Relaxed structures: Pnnm Pd2B(110) on P63mc CdSe(10-10)

4 cells of Pd2B(110) on 3 of CdSe(10-10), with [1-10] along [0001]; the film is strained by +3.5% and +1.3% in the plane and −1.6% along its normal. The learned potential PET-MAD placed the film on the substrate, for up to three pairs of terminations. DFT then relaxed up to 6 Å on each side of the interface, with the rest of the substrate held and the rest of the film rigid, and the same atoms of each slab alone.

The interface (32 B, 36 Cd, 64 Pd and 36 Se atoms), relaxed in r2SCAN+rVV10:
168
Lattice="0 7.0487 0 -12.9854 0 0 0 0 48" pbc="T T F"
Se -10.822 4.154 6.845
Se -6.494 4.154 6.845
Se -2.165 4.154 6.845
Cd -10.818 6.536 7.682
Cd -6.49 6.536 7.682
Cd -2.161 6.536 7.682
Cd -8.657 3.524 8.194
Cd -4.328 3.524 8.194
Cd 0 3.524 8.194
Se -8.656 0.805 8.313
Se -4.327 0.805 8.313
Se 0.001 0.805 8.313
Se -8.658 4.354 10.747
Se -4.329 4.354 10.747
Se -0.001 4.354 10.747
Cd -8.656 7.003 10.833
Cd -4.328 7.003 10.833
Cd 0.001 7.003 10.833
Se -10.821 0.87 12.025
Se -6.493 0.87 12.025
Se -2.164 0.87 12.025
Cd -10.821 3.523 12.025
Cd -6.493 3.523 12.025
Cd -2.164 3.523 12.025
Se -10.821 4.394 14.524
Se -6.493 4.394 14.524
Se -2.164 4.394 14.524
Cd -10.821 7.047 14.524
Cd -6.493 7.047 14.524
Cd -2.164 7.047 14.524
Se -8.657 0.87 15.774
Se -4.329 0.87 15.774
Se 0 0.87 15.774
Cd -8.657 3.523 15.774
Cd -4.329 3.523 15.774
Cd 0 3.523 15.774
Se -8.657 4.394 18.273
Se -4.329 4.394 18.273
Se 0 4.394 18.273
Cd -8.657 7.047 18.273
Cd -4.329 7.047 18.273
Cd 0 7.047 18.273
Se -10.821 0.87 19.522
Se -6.493 0.87 19.522
Se -2.164 0.87 19.522
Cd -10.821 3.523 19.522
Cd -6.493 3.523 19.522
Cd -2.164 3.523 19.522
Se -10.821 4.394 22.021
Se -6.493 4.394 22.021
Se -2.164 4.394 22.021
Cd -10.821 7.047 22.021
Cd -6.493 7.047 22.021
Cd -2.164 7.047 22.021
Se -12.981 0.922 23.163
Se -8.668 0.897 23.203
Se -4.326 0.865 23.248
Cd -4.329 3.512 23.277
Cd -8.656 3.553 23.305
Cd 0 3.576 23.314
Cd -0.059 6.905 25.525
Cd -8.675 6.963 25.631
Se -8.662 4.341 25.837
Se -4.359 4.387 25.774
Cd -4.361 7.026 25.752
Se -0.029 4.312 25.858
Se -6.573 1.18 26.64
Se -2.101 1.087 26.698
Se -10.912 0.91 26.8
Cd -10.817 3.775 27.334
Cd -2.268 3.848 27.362
Cd -6.458 3.871 27.398
Pd -9.513 6.473 28.445
Pd -2.933 6.52 28.443
Pd -12.675 6.59 28.442
Pd -6.235 6.567 28.444
Pd -7.839 1.619 29.509
Pd -1.36 1.646 29.469
Pd -11.078 1.65 29.487
Pd -4.596 1.603 29.58
Pd -4.603 4.357 29.711
B -12.713 2.994 29.785
B -9.459 3.008 29.779
B -6.218 2.993 29.838
B -2.978 3.013 29.805
Pd -7.843 4.361 29.822
B -11.096 6.512 29.831
B -7.846 6.518 29.79
B -4.595 6.504 29.785
B -1.335 6.534 29.799
Pd -1.336 4.365 29.9
Pd -11.095 4.348 29.979
Pd -6.212 6.485 31.145
Pd -2.984 6.499 31.142
Pd -12.724 6.51 31.155
Pd -9.45 6.519 31.151
Pd -12.719 2.317 31.762
Pd -9.461 2.321 31.765
Pd -6.228 2.282 31.795
Pd -2.97 2.305 31.778
Pd -7.84 4.6 32.85
Pd -4.6 4.595 32.834
Pd -11.089 4.615 32.881
Pd -1.357 4.605 32.863
B -11.09 2.477 33.13
B -4.597 2.463 33.148
B -1.352 2.469 33.141
B -7.848 2.466 33.15
B -12.716 5.994 33.165
B -9.464 5.991 33.16
B -6.219 5.979 33.156
B -2.979 5.98 33.153
Pd -11.09 0.345 33.437
Pd -7.843 0.324 33.471
Pd -4.597 0.319 33.471
Pd -1.355 0.332 33.456
Pd -12.714 2.679 34.492
Pd -9.468 2.679 34.492
Pd -6.222 2.679 34.492
Pd -2.975 2.679 34.492
Pd -12.714 5.516 35.175
Pd -9.468 5.516 35.175
Pd -6.221 5.516 35.175
Pd -2.975 5.516 35.175
Pd -11.091 0.801 36.26
Pd -7.844 0.801 36.26
Pd -4.598 0.801 36.26
Pd -1.352 0.801 36.26
B -12.714 2.18 36.522
B -9.468 2.18 36.522
B -6.221 2.18 36.522
B -2.975 2.18 36.522
B -11.092 5.708 36.532
B -7.846 5.708 36.532
B -4.6 5.708 36.532
B -1.353 5.708 36.532
Pd -11.089 3.562 36.817
Pd -7.842 3.562 36.817
Pd -4.596 3.562 36.817
Pd -1.35 3.562 36.817
Pd -12.716 5.896 37.896
Pd -9.469 5.896 37.896
Pd -6.223 5.896 37.896
Pd -2.977 5.896 37.896
Pd -12.713 1.691 38.524
Pd -9.467 1.691 38.524
Pd -6.22 1.691 38.524
Pd -2.974 1.691 38.524
Pd -11.091 4.054 39.697
Pd -7.844 4.054 39.697
Pd -4.598 4.054 39.697
Pd -1.352 4.054 39.697
B -11.091 1.89 39.93
B -7.845 1.89 39.93
B -4.598 1.89 39.93
B -1.352 1.89 39.93
B -12.716 5.389 39.975
B -9.47 5.389 39.975
B -6.223 5.389 39.975
B -2.977 5.389 39.975
Pd -11.091 6.765 40.142
Pd -7.845 6.765 40.142
Pd -4.599 6.765 40.142
Pd -1.352 6.765 40.142
Pd -12.715 2.038 41.174
Pd -9.469 2.038 41.174
Pd -6.222 2.038 41.174
Pd -2.976 2.038 41.174

The strained slab of Pnnm Pd2B(110) alone (32 B and 64 Pd atoms), relaxed in r2SCAN+rVV10:
96
Lattice="0 7.0487 0 -12.9854 0 0 0 0 25.92" pbc="T T F"
Pd -12.727 5.894 6.64
Pd -9.481 5.899 6.639
Pd -6.234 5.896 6.64
Pd -2.988 5.897 6.64
Pd -11.104 1.202 7.672
Pd -7.857 1.203 7.672
Pd -4.611 1.202 7.672
Pd -1.365 1.202 7.672
B -12.727 2.587 7.825
B -9.481 2.587 7.825
B -6.234 2.587 7.825
B -2.988 2.587 7.825
B -11.104 6.094 7.901
B -7.858 6.094 7.901
B -4.611 6.094 7.901
B -1.365 6.094 7.901
Pd -11.103 3.926 8.086
Pd -7.858 3.926 8.086
Pd -4.611 3.926 8.086
Pd -1.365 3.926 8.086
Pd -12.727 6.342 9.272
Pd -9.481 6.341 9.272
Pd -6.234 6.342 9.272
Pd -2.988 6.341 9.272
Pd -12.727 2.197 9.898
Pd -9.481 2.196 9.898
Pd -6.234 2.197 9.898
Pd -2.988 2.196 9.898
Pd -11.104 4.534 10.974
Pd -7.858 4.534 10.975
Pd -4.611 4.534 10.974
Pd -1.365 4.534 10.974
B -11.104 2.398 11.263
B -7.858 2.398 11.263
B -4.612 2.398 11.263
B -1.365 2.399 11.263
B -12.727 5.922 11.287
B -9.481 5.922 11.287
B -6.234 5.922 11.287
B -2.988 5.922 11.287
Pd -11.104 0.268 11.55
Pd -7.858 0.267 11.55
Pd -4.611 0.268 11.55
Pd -1.365 0.268 11.55
Pd -12.727 2.594 12.612
Pd -9.481 2.594 12.612
Pd -6.235 2.594 12.612
Pd -2.988 2.594 12.612
Pd -12.727 5.431 13.294
Pd -9.481 5.431 13.294
Pd -6.235 5.431 13.294
Pd -2.988 5.431 13.294
Pd -11.104 0.715 14.379
Pd -7.858 0.715 14.379
Pd -4.611 0.715 14.379
Pd -1.365 0.715 14.379
B -12.727 2.095 14.641
B -9.481 2.095 14.641
B -6.234 2.095 14.641
B -2.988 2.095 14.641
B -11.105 5.622 14.651
B -7.859 5.622 14.651
B -4.613 5.622 14.651
B -1.366 5.622 14.651
Pd -11.102 3.477 14.936
Pd -7.856 3.477 14.936
Pd -4.609 3.477 14.936
Pd -1.363 3.477 14.936
Pd -12.729 5.811 16.015
Pd -9.482 5.811 16.015
Pd -6.236 5.811 16.015
Pd -2.99 5.811 16.015
Pd -12.726 1.606 16.644
Pd -9.48 1.606 16.644
Pd -6.233 1.606 16.644
Pd -2.987 1.606 16.644
Pd -11.104 3.969 17.816
Pd -7.858 3.969 17.816
Pd -4.611 3.969 17.816
Pd -1.365 3.969 17.816
B -11.104 1.805 18.049
B -7.858 1.805 18.049
B -4.612 1.805 18.049
B -1.365 1.805 18.049
B -12.729 5.304 18.095
B -9.483 5.304 18.095
B -6.236 5.304 18.095
B -2.99 5.304 18.095
Pd -11.104 6.679 18.262
Pd -7.858 6.679 18.262
Pd -4.612 6.679 18.262
Pd -1.365 6.679 18.262
Pd -12.728 1.952 19.294
Pd -9.482 1.952 19.294
Pd -6.235 1.952 19.294
Pd -2.989 1.952 19.294
